Relaxed structures: Fm-3m PbS(111) on Cmc21 Cs2Se3(110)

4 cells of PbS(111) on 1 of Cs2Se3(110), with [1-21] along [1-10]; the film is strained by −2.8% and −4.0% in the plane and +4.2% along its normal. The learned potential PET-MAD placed the film on the substrate, for up to three pairs of terminations. DFT then relaxed up to 6 Å on each side of the interface, with the rest of the substrate held and the rest of the film rigid, and the same atoms of each slab alone.

The interface (16 Cs, 28 Pb, 28 S and 24 Se atoms), relaxed in r2SCAN+rVV10:
96
Lattice="6.986 0 0 0 8.1684 0 0 0 64.8" pbc="T T F"
Se 1.18 1.187 6.65
Cs 4.712 0.166 6.714
Se 6.866 2.558 8.076
Cs 1.022 6.276 8.736
Se 4.54 5.402 8.96
Se 6.275 1.204 9.937
Cs 2.842 2.294 9.976
Se 3.899 6.759 10.818
Se 2.385 5.374 12.047
Cs 5.897 4.11 12.196
Cs 0.321 0.026 13.173
Se 3.833 1.29 13.322
Se 2.332 2.663 14.566
Cs 3.43 6.387 15.326
Se 6.979 5.374 15.501
Se 1.695 1.29 16.408
Cs 5.244 2.303 16.583
Se 6.343 6.747 17.343
Se 4.842 5.374 18.587
Cs 1.368 4.11 18.736
Cs 2.778 0.026 19.713
Se 6.289 1.29 19.862
Se 4.789 2.663 21.105
Cs 5.887 6.387 21.866
Se 2.45 5.374 22.041
Se 4.152 1.29 22.947
Cs 0.715 2.303 23.122
Se 1.813 6.747 23.883
Se 0.313 5.374 25.127
Cs 3.824 4.11 25.276
Cs 5.234 0.026 26.252
Se 1.76 1.29 26.401
Se 0.274 2.639 27.706
Cs 1.342 6.373 28.419
Se 4.942 5.279 28.455
Se 6.689 1.29 29.585
Cs 3.215 2.125 29.645
Se 4.393 6.671 30.263
Se 2.893 5.223 31.491
Cs 6.223 4.258 32.163
Pb 2.438 7.333 33.673
Pb 2.457 3.139 33.817
S 1.203 5.274 34.958
S 4.649 3.212 35.192
S 4.625 7.254 35.186
S 1.101 1.223 35.291
Pb 3.532 1.132 36.906
Pb 3.554 5.271 36.896
Pb 6.978 7.304 36.988
Pb 0.023 3.205 37.05
S 5.87 1.183 38.678
S 2.307 3.206 38.782
S 5.79 5.287 38.761
S 2.302 7.298 38.757
Pb 1.174 1.179 40.523
Pb 4.667 3.221 40.523
Pb 1.174 5.263 40.523
Pb 4.667 7.305 40.523
S 3.503 1.179 42.311
S 0.01 3.221 42.311
S 3.503 5.263 42.311
S 0.01 7.305 42.311
Pb 5.832 1.179 44.1
Pb 2.339 3.221 44.1
Pb 5.832 5.263 44.1
Pb 2.339 7.305 44.1
S 1.174 1.179 45.888
S 4.667 3.221 45.888
S 1.174 5.263 45.888
S 4.667 7.305 45.888
Pb 3.503 1.179 47.676
Pb 0.01 3.221 47.676
Pb 3.503 5.263 47.676
Pb 0.01 7.305 47.676
S 5.832 1.179 49.465
S 2.339 3.221 49.465
S 5.832 5.263 49.465
S 2.339 7.305 49.465
Pb 1.174 1.179 51.253
Pb 4.667 3.221 51.253
Pb 1.174 5.263 51.253
Pb 4.667 7.305 51.253
S 0.066 3.22 52.976
S 0.066 7.304 52.976
S 3.463 1.176 53.135
S 3.463 5.26 53.135
Pb 2.358 3.218 54.83
Pb 2.358 7.303 54.83
Pb 5.829 1.178 54.868
Pb 5.829 5.262 54.868
S 4.752 3.218 56.522
S 4.752 7.303 56.522
S 1.097 1.172 56.813
S 1.097 5.257 56.813
Pb 6.838 3.216 58.118
Pb 6.838 7.3 58.118

The strained slab of Fm-3m PbS(111) alone (28 Pb and 28 S atoms), relaxed in r2SCAN+rVV10:
56
Lattice="6.986 0 0 0 8.1684 0 0 0 38.4" pbc="T T F"
Pb 2.478 3.219 7.032
Pb 2.48 7.303 7.031
S 1.2 1.176 8.291
S 1.2 5.262 8.291
S 4.612 3.221 8.6
S 4.612 7.306 8.599
Pb 3.501 1.179 10.233
Pb 3.5 5.264 10.232
Pb 6.966 3.22 10.288
Pb 6.966 7.304 10.289
S 5.846 1.178 11.953
S 5.846 5.262 11.953
S 2.298 3.221 12.139
S 2.298 7.306 12.139
Pb 1.166 1.179 13.837
Pb 4.659 3.221 13.837
Pb 1.166 5.263 13.837
Pb 4.659 7.306 13.837
S 3.495 1.179 15.625
S 0.002 3.221 15.625
S 3.495 5.263 15.625
S 0.002 7.306 15.625
Pb 5.824 1.179 17.413
Pb 2.331 3.221 17.413
Pb 5.824 5.263 17.413
Pb 2.331 7.306 17.413
S 1.166 1.179 19.202
S 4.659 3.221 19.202
S 1.166 5.263 19.202
S 4.659 7.306 19.202
Pb 3.495 1.179 20.99
Pb 0.002 3.221 20.99
Pb 3.495 5.263 20.99
Pb 0.002 7.306 20.99
S 5.824 1.179 22.779
S 2.331 3.221 22.779
S 5.824 5.263 22.779
S 2.331 7.306 22.779
Pb 1.166 1.179 24.567
Pb 4.659 3.221 24.567
Pb 1.166 5.263 24.567
Pb 4.659 7.306 24.567
S 0.058 3.22 26.29
S 0.058 7.304 26.29
S 3.455 1.176 26.448
S 3.455 5.26 26.448
Pb 2.35 3.219 28.144
Pb 2.35 7.303 28.144
Pb 5.821 1.178 28.182
Pb 5.821 5.262 28.182
S 4.744 3.219 29.836
S 4.744 7.303 29.836
S 1.089 1.173 30.127
S 1.089 5.257 30.127
Pb 6.83 3.216 31.432
Pb 6.83 7.3 31.432
